Relaxed structures from a DFT study of Al(C2H5)(EtCp) adsorbed on Al/Ni-terminated NiAl(110)

They can include metastable forms and reference structures, such as a clean host or a free molecule. Learned potentials proposed many of the starting structures, and made any amorphous part.

A slab (Al57C9H14Ni56), relaxed in rev-vdW-DF2 with the first 56 atoms held:
136
Lattice="14.112 0 0 -4.704 11.6418 0 0 0 25" pbc="T T F"
Ni 0 0 6
Ni 7.056 0 6
Al 4.704 0.832 6
Al 11.76 0.832 6
Ni 2.352 1.663 6
Ni 9.408 1.663 6
Al 0 2.495 6
Al 7.056 2.495 6
Ni 4.704 3.326 6
Ni 11.76 3.326 6
Al 2.352 4.158 6
Al 9.408 4.158 6
Ni 0 4.989 6
Ni 7.056 4.989 6
Al -2.352 5.821 6
Al 4.704 5.821 6
Ni 2.352 6.652 6
Ni 9.408 6.652 6
Al 0 7.484 6
Al 7.056 7.484 6
Ni -2.352 8.316 6
Ni 4.704 8.316 6
Al 2.352 9.147 6
Al 9.408 9.147 6
Ni 0 9.979 6
Ni 7.056 9.979 6
Al -2.352 10.81 6
Al 4.704 10.81 6
Ni 3.528 0 8.037
Ni 10.584 0 8.037
Al 1.176 0.832 8.037
Al 8.232 0.832 8.037
Ni 5.88 1.663 8.037
Ni 12.936 1.663 8.037
Al 3.528 2.495 8.037
Al 10.584 2.495 8.037
Ni 1.176 3.326 8.037
Ni 8.232 3.326 8.037
Al -1.176 4.158 8.037
Al 5.88 4.158 8.037
Ni 3.528 4.989 8.037
Ni 10.584 4.989 8.037
Al 1.176 5.821 8.037
Al 8.232 5.821 8.037
Ni -1.176 6.652 8.037
Ni 5.88 6.652 8.037
Al 3.528 7.484 8.037
Al 10.584 7.484 8.037
Ni 1.176 8.316 8.037
Ni 8.232 8.316 8.037
Al -1.176 9.147 8.037
Al 5.88 9.147 8.037
Ni -3.528 9.979 8.037
Ni 3.528 9.979 8.037
Al 1.176 10.81 8.037
Al 8.232 10.81 8.037
Ni 0.005 0.004 10.037
Ni 7.055 0.011 10.047
Ni 2.354 1.662 10.043
Ni 9.397 1.669 10.043
Ni 4.706 3.322 10.044
Ni 11.754 3.345 10.05
Ni -0.004 4.995 10.047
Ni 2.349 6.653 10.043
Ni -2.348 8.31 10.039
Ni 4.695 8.312 10.031
Ni 0.001 9.981 10.042
Ni 7.053 9.986 10.029
Al 4.706 0.832 10.079
Al 11.765 0.828 10.062
Al 0.003 2.502 10.064
Al 7.06 2.503 10.094
Al 2.351 4.157 10.076
Al 9.406 4.161 10.065
Ni 7.067 4.99 10.07
Al 4.698 5.814 10.059
Al 11.753 5.819 10.091
Ni 9.404 6.639 10.075
Al 0.001 7.486 10.074
Al 7.055 7.491 10.075
Al 9.412 9.148 10.062
Al 2.349 9.152 10.076
Al -2.35 10.808 10.074
Al 4.697 10.808 10.063
Ni 5.877 1.661 12.01
Ni 12.964 1.664 11.98
Ni 1.171 3.325 11.998
Ni 3.53 4.993 11.996
Ni 5.849 6.644 11.972
Ni -1.159 6.657 12.004
Ni 1.178 8.319 12.001
Ni 8.254 8.338 11.986
Ni -3.531 9.969 11.995
Ni 3.527 9.986 11.998
Ni -1.18 11.639 12
Ni 5.872 11.615 11.977
Al 10.624 2.432 12.107
Ni 8.284 3.372 12.064
Ni 10.528 4.953 12.081
Al 1.183 0.825 12.2
Al 8.23 0.844 12.194
Al 3.525 2.496 12.199
Al 5.876 4.146 12.187
Al -1.186 4.163 12.197
Al 1.18 5.819 12.203
Al 8.199 5.866 12.247
Al 3.522 7.491 12.2
Al 10.6 7.468 12.173
Al -1.175 9.149 12.194
Al 5.876 9.139 12.178
Al 1.175 10.811 12.2
Al 8.232 10.822 12.189
Al 9.667 4.088 14.19
H 8.289 8.301 14.66
H 10.202 1.565 14.771
H 12.532 2.498 14.802
H 6.615 6.207 14.79
H -3.036 8.487 14.832
C 8.542 7.305 15.026
C 7.669 6.204 15.066
H -1.569 6.418 15.107
C 10.39 2.536 15.262
C 9.804 6.925 15.548
C 8.373 5.095 15.621
C 11.865 2.62 15.674
C -3.119 7.824 15.716
C 9.711 5.567 15.928
C -1.795 7.099 15.944
H 7.903 4.206 16.047
H -0.965 7.815 16.024
H 12.123 3.586 16.14
H 9.746 2.53 16.164
H 12.136 1.829 16.392
H 10.451 5.023 16.514
H -3.315 8.513 16.558
H -1.813 6.505 16.871

A slab (Al57C9H14Ni56), relaxed in rev-vdW-DF2 with the first 56 atoms held:
136
Lattice="14.112 0 0 -4.704 11.6418 0 0 0 25" pbc="T T F"
Ni 0 0 6
Ni 7.056 0 6
Al 4.704 0.832 6
Al 11.76 0.832 6
Ni 2.352 1.663 6
Ni 9.408 1.663 6
Al 0 2.495 6
Al 7.056 2.495 6
Ni 4.704 3.326 6
Ni 11.76 3.326 6
Al 2.352 4.158 6
Al 9.408 4.158 6
Ni 0 4.989 6
Ni 7.056 4.989 6
Al -2.352 5.821 6
Al 4.704 5.821 6
Ni 2.352 6.652 6
Ni 9.408 6.652 6
Al 0 7.484 6
Al 7.056 7.484 6
Ni -2.352 8.316 6
Ni 4.704 8.316 6
Al 2.352 9.147 6
Al 9.408 9.147 6
Ni 0 9.979 6
Ni 7.056 9.979 6
Al -2.352 10.81 6
Al 4.704 10.81 6
Ni 3.528 0 8.037
Ni 10.584 0 8.037
Al 1.176 0.832 8.037
Al 8.232 0.832 8.037
Ni 5.88 1.663 8.037
Ni 12.936 1.663 8.037
Al 3.528 2.495 8.037
Al 10.584 2.495 8.037
Ni 1.176 3.326 8.037
Ni 8.232 3.326 8.037
Al -1.176 4.158 8.037
Al 5.88 4.158 8.037
Ni 3.528 4.989 8.037
Ni 10.584 4.989 8.037
Al 1.176 5.821 8.037
Al 8.232 5.821 8.037
Ni -1.176 6.652 8.037
Ni 5.88 6.652 8.037
Al 3.528 7.484 8.037
Al 10.584 7.484 8.037
Ni 1.176 8.316 8.037
Ni 8.232 8.316 8.037
Al -1.176 9.147 8.037
Al 5.88 9.147 8.037
Ni -3.528 9.979 8.037
Ni 3.528 9.979 8.037
Al 1.176 10.81 8.037
Al 8.232 10.81 8.037
Ni 0 0 10.04
Ni 2.346 1.66 10.04
Ni 4.696 3.333 10.024
Ni 11.764 3.329 10.036
Ni 0 4.996 10.041
Ni 7.061 4.996 10.028
Ni 9.411 6.651 10.046
Ni -2.346 8.314 10.049
Ni 4.695 8.333 10.048
Ni 0.001 9.979 10.041
Ni 7.054 9.983 10.044
Al 4.699 0.835 10.059
Al 11.762 0.835 10.069
Ni 9.395 1.645 10.073
Al 0.001 2.499 10.071
Al 7.057 2.494 10.066
Al 2.346 4.159 10.066
Al 9.414 4.155 10.063
Al -2.349 5.823 10.076
Al 4.707 5.819 10.065
Ni 2.339 6.664 10.052
Al 0.002 7.491 10.089
Al 7.057 7.49 10.067
Al 9.409 9.145 10.075
Al 2.347 9.151 10.06
Al -2.356 10.805 10.065
Al 4.699 10.806 10.098
Ni 2.367 11.639 10.098
Ni 3.505 0.006 11.979
Ni 10.608 0.004 11.998
Ni 5.878 1.668 11.967
Ni 12.948 1.666 11.993
Ni 1.176 3.326 11.998
Ni 8.242 3.314 11.974
Ni 3.524 4.968 11.986
Ni 10.581 4.987 11.995
Ni 5.915 6.639 11.985
Ni -1.175 6.652 12.007
Ni 8.232 8.308 11.999
Ni -3.521 9.976 11.998
Al 3.579 7.425 12.119
Ni 1.215 8.351 12.052
Ni 3.496 9.908 12.067
Al 1.172 0.832 12.201
Al 3.526 2.492 12.186
Al 10.599 2.501 12.165
Al -1.175 4.159 12.2
Al 5.886 4.154 12.18
Al 1.176 5.818 12.181
Al 8.241 5.806 12.199
Al 10.587 7.483 12.201
Al -1.168 9.15 12.207
Al 5.879 9.138 12.197
Al 1.132 10.838 12.165
Al 8.245 10.804 12.185
Al 8.229 0.788 12.36
Al 2.478 9.24 14.162
H 10.667 0.098 14.363
H 8.329 2.07 14.632
H 5.756 1.304 14.731
C 7.984 1.052 14.828
C 6.615 0.681 14.977
H 3.847 6.404 14.952
H 1.391 7.036 14.994
C 8.796 0.004 15.349
C 10.285 0.004 15.41
C 2.146 7.715 15.423
H 5.931 9.498 15.507
C 1.856 11.035 15.531
C 3.401 6.922 15.818
C 3.23 10.607 15.762
H 10.633 0.927 15.908
H 0.958 10.549 15.914
H 7.307 10.487 16.033
C 6.21 10.415 16.051
H 4.189 7.567 16.243
H 1.679 8.154 16.326
H 3.532 9.778 16.402
H 3.176 6.149 16.571
H 5.896 10.296 17.099

A slab (Al57C9H14Ni56), relaxed in rev-vdW-DF2 with the first 56 atoms held:
136
Lattice="14.112 0 0 -4.704 11.6418 0 0 0 25" pbc="T T F"
Ni 0 0 6
Ni 7.056 0 6
Al 4.704 0.832 6
Al 11.76 0.832 6
Ni 2.352 1.663 6
Ni 9.408 1.663 6
Al 0 2.495 6
Al 7.056 2.495 6
Ni 4.704 3.326 6
Ni 11.76 3.326 6
Al 2.352 4.158 6
Al 9.408 4.158 6
Ni 0 4.989 6
Ni 7.056 4.989 6
Al -2.352 5.821 6
Al 4.704 5.821 6
Ni 2.352 6.652 6
Ni 9.408 6.652 6
Al 0 7.484 6
Al 7.056 7.484 6
Ni -2.352 8.316 6
Ni 4.704 8.316 6
Al 2.352 9.147 6
Al 9.408 9.147 6
Ni 0 9.979 6
Ni 7.056 9.979 6
Al -2.352 10.81 6
Al 4.704 10.81 6
Ni 3.528 0 8.037
Ni 10.584 0 8.037
Al 1.176 0.832 8.037
Al 8.232 0.832 8.037
Ni 5.88 1.663 8.037
Ni 12.936 1.663 8.037
Al 3.528 2.495 8.037
Al 10.584 2.495 8.037
Ni 1.176 3.326 8.037
Ni 8.232 3.326 8.037
Al -1.176 4.158 8.037
Al 5.88 4.158 8.037
Ni 3.528 4.989 8.037
Ni 10.584 4.989 8.037
Al 1.176 5.821 8.037
Al 8.232 5.821 8.037
Ni -1.176 6.652 8.037
Ni 5.88 6.652 8.037
Al 3.528 7.484 8.037
Al 10.584 7.484 8.037
Ni 1.176 8.316 8.037
Ni 8.232 8.316 8.037
Al -1.176 9.147 8.037
Al 5.88 9.147 8.037
Ni -3.528 9.979 8.037
Ni 3.528 9.979 8.037
Al 1.176 10.81 8.037
Al 8.232 10.81 8.037
Ni 2.36 1.665 10.039
Ni 4.705 3.325 10.04
Ni 0.001 4.989 10.04
Ni 7.059 4.984 10.046
Ni 9.419 6.633 10.049
Ni 2.347 6.653 10.049
Ni 4.702 8.316 10.046
Ni 0.001 9.971 10.042
Ni 7.052 9.97 10.027
Ni -4.694 11.633 10.024
Ni 2.349 11.639 10.037
Al 4.704 0.826 10.072
Al 11.761 0.831 10.067
Ni 9.422 1.678 10.069
Al 0.007 2.491 10.059
Al 7.056 2.491 10.07
Ni 11.747 3.328 10.098
Al 2.358 4.162 10.065
Al 9.414 4.16 10.096
Al -2.346 5.816 10.06
Al 4.703 5.822 10.075
Al -0.001 7.476 10.09
Al 7.056 7.477 10.067
Ni -2.338 8.303 10.051
Al 2.35 9.144 10.077
Al 9.406 9.148 10.065
Al -2.345 10.808 10.066
Al 4.699 10.812 10.062
Ni 10.573 0.008 11.973
Ni 5.87 1.66 11.995
Ni 12.942 1.658 11.967
Ni 1.201 3.319 11.977
Ni 8.211 3.326 11.999
Ni 3.522 4.991 11.998
Ni 5.882 6.658 11.999
Ni 1.177 8.315 12.008
Ni 8.199 8.327 11.985
Ni -3.523 9.998 11.986
Ni 3.533 9.982 11.995
Ni -1.173 11.64 11.998
Ni 10.616 5.054 12.066
Ni -1.214 6.615 12.054
Al 10.536 7.54 12.12
Al 1.181 0.832 12.184
Al 8.22 0.828 12.167
Al 3.533 2.493 12.201
Al -1.13 4.13 12.164
Al 5.868 4.163 12.188
Al 1.17 5.817 12.208
Al 8.236 5.831 12.2
Al 3.526 7.484 12.201
Al -1.175 9.148 12.183
Al 5.873 9.16 12.199
Al 1.177 10.808 12.2
Al 8.228 10.812 12.178
Al 10.587 2.533 12.349
Al 11.621 5.709 14.163
H 8.183 3.445 14.424
H 10.623 1.192 14.611
H 13.159 2.051 14.706
C 10.925 2.219 14.819
C 12.28 2.642 14.956
H -1.447 7.926 15.014
H 10.206 8.522 14.96
H 8.306 1.047 15.186
C 8.592 3.2 15.436
C 10.078 3.233 15.351
C -2.192 7.231 15.435
C 12.292 3.928 15.518
C 10.905 4.304 15.758
C 10.648 7.998 15.825
H 6.912 1.891 15.88
C 8.011 1.855 15.874
H -0.937 4.442 15.9
H 8.241 4.01 16.097
H 9.864 7.335 16.228
H -1.724 6.796 16.338
H 10.57 5.115 16.407
H -3.261 8.764 16.592
H 8.359 1.579 16.88

A slab (Al57C9H14Ni56), relaxed in rev-vdW-DF2 with the first 56 atoms held:
136
Lattice="14.112 0 0 -4.704 11.6418 0 0 0 25" pbc="T T F"
Ni 0 0 6
Ni 7.056 0 6
Al 4.704 0.832 6
Al 11.76 0.832 6
Ni 2.352 1.663 6
Ni 9.408 1.663 6
Al 0 2.495 6
Al 7.056 2.495 6
Ni 4.704 3.326 6
Ni 11.76 3.326 6
Al 2.352 4.158 6
Al 9.408 4.158 6
Ni 0 4.989 6
Ni 7.056 4.989 6
Al -2.352 5.821 6
Al 4.704 5.821 6
Ni 2.352 6.652 6
Ni 9.408 6.652 6
Al 0 7.484 6
Al 7.056 7.484 6
Ni -2.352 8.316 6
Ni 4.704 8.316 6
Al 2.352 9.147 6
Al 9.408 9.147 6
Ni 0 9.979 6
Ni 7.056 9.979 6
Al -2.352 10.81 6
Al 4.704 10.81 6
Ni 3.528 0 8.037
Ni 10.584 0 8.037
Al 1.176 0.832 8.037
Al 8.232 0.832 8.037
Ni 5.88 1.663 8.037
Ni 12.936 1.663 8.037
Al 3.528 2.495 8.037
Al 10.584 2.495 8.037
Ni 1.176 3.326 8.037
Ni 8.232 3.326 8.037
Al -1.176 4.158 8.037
Al 5.88 4.158 8.037
Ni 3.528 4.989 8.037
Ni 10.584 4.989 8.037
Al 1.176 5.821 8.037
Al 8.232 5.821 8.037
Ni -1.176 6.652 8.037
Ni 5.88 6.652 8.037
Al 3.528 7.484 8.037
Al 10.584 7.484 8.037
Ni 1.176 8.316 8.037
Ni 8.232 8.316 8.037
Al -1.176 9.147 8.037
Al 5.88 9.147 8.037
Ni -3.528 9.979 8.037
Ni 3.528 9.979 8.037
Al 1.176 10.81 8.037
Al 8.232 10.81 8.037
Ni 0.004 0.002 10.044
Ni 7.043 0.013 10.044
Ni 2.354 1.659 10.045
Ni 9.408 1.676 10.047
Ni 11.752 3.331 10.048
Ni -0.005 4.99 10.038
Ni 9.409 6.647 10.043
Ni 2.344 6.655 10.03
Ni -2.353 8.316 10.044
Ni 4.703 8.316 10.035
Ni -0.003 9.984 10.044
Ni 7.061 9.985 10.038
Al 4.705 0.833 10.088
Al 11.765 0.838 10.065
Al -0.003 2.495 10.073
Al 7.058 2.502 10.063
Ni 4.709 3.318 10.074
Al 2.351 4.157 10.069
Al 9.397 4.155 10.098
Ni 7.055 4.984 10.056
Al 4.699 5.823 10.075
Al 11.757 5.821 10.078
Al -0.003 7.488 10.075
Al 7.061 7.487 10.065
Al 9.41 9.146 10.074
Al 2.346 9.15 10.065
Al -2.352 10.809 10.073
Al 4.707 10.806 10.062
Ni 10.608 0.004 11.981
Ni 12.933 1.664 11.998
Ni 1.179 3.325 11.991
Ni 3.513 4.982 11.996
Ni 10.591 4.991 12.01
Ni -1.177 6.657 11.999
Ni 5.89 6.679 11.99
Ni 1.176 8.324 11.997
Ni 8.233 8.316 11.995
Ni -3.528 9.978 11.999
Ni 3.522 9.96 11.983
Ni -1.19 11.635 12.003
Al 8.271 0.78 12.112
Ni 5.93 1.692 12.058
Ni 8.165 3.298 12.08
Al 1.173 0.835 12.203
Al 3.537 2.48 12.211
Al 10.578 2.502 12.196
Al -1.171 4.159 12.201
Al 5.856 4.198 12.188
Al 1.165 5.827 12.186
Al 8.241 5.816 12.185
Al 3.522 7.483 12.175
Al 10.582 7.486 12.201
Al -1.175 9.147 12.202
Al 5.88 9.163 12.186
Al 1.173 10.822 12.195
Al 8.238 10.809 12.201
Al 6.94 2.248 14.203
H 5.996 6.465 14.285
H 3.207 4.777 14.738
H 9.255 1.155 14.822
H 3.122 10.725 14.779
C 4.071 4.201 15.065
H 3.234 2.134 15.184
C 8.258 1.173 15.295
C 4.08 2.812 15.296
C 5.757 6.168 15.338
H 3.769 7.072 15.267
C 5.349 4.732 15.369
C 3.143 11.382 15.665
C 5.366 2.437 15.75
C 6.171 3.648 15.783
H 5.052 8.173 15.809
H 6.703 6.296 15.89
C 4.694 7.133 15.863
H 2.142 11.331 16.124
H 8.388 1.771 16.218
H 5.609 1.502 16.255
H 7.117 3.766 16.314
H 3.849 10.928 16.382
H 4.431 6.909 16.907
